Relaxed crystal structures

Ni24Pt5 (I-43m), relaxed in r2SCAN:
{"group": "I-43m", "cell": {"a": 8.732}, "sites": [["Ni", "24g", 0.092, 0.092, 0.2842], ["Ni", "24g", 0.1368, 0.1368, 0.5393], ["Pt", "2a", 0, 0, 0], ["Pt", "8c", 0.3131, 0.3131, 0.3131]]}

Nb8Fe (Fmmm), relaxed in r2SCAN:
{"group": "Fmmm", "cell": {"a": 4.644, "b": 9.806, "c": 13.659}, "sites": [["Nb", "8h", 0, 0.3376, 0], ["Nb", "8i", 0, 0, 0.3361], ["Nb", "16m", 0, 0.1641, 0.1636], ["Fe", "4a", 0, 0, 0]]}

Nb8Fe (I4/mmm), relaxed in r2SCAN:
{"group": "I4/mmm", "cell": {"a": 9.698, "c": 3.307}, "sites": [["Fe", "2a", 0, 0, 0], ["Nb", "8h", 0.3387, 0.3387, 0], ["Nb", "8i", 0.3302, 0, 0]]}

Fe3Pd4 (C2/m), relaxed in r2SCAN:
{"group": "C2/m", "cell": {"a": 8.71, "b": 3.814, "c": 5.893, "beta": 94.54}, "sites": [["Fe", "2a", 0, 0, 0], ["Fe", "4i", 0.2748, 0, 0.857], ["Pd", "4i", 0.1456, 0, 0.4151], ["Pd", "4i", 0.4346, 0, 0.2645]]}

Fe3Pd4 (I4/mmm), relaxed in r2SCAN:
{"group": "I4/mmm", "cell": {"a": 2.72, "c": 26.263}, "sites": [["Fe", "2a", 0, 0, 0], ["Fe", "4e", 0, 0, 0.1416], ["Pd", "4e", 0, 0, 0.2897], ["Pd", "4e", 0, 0, 0.4293]]}
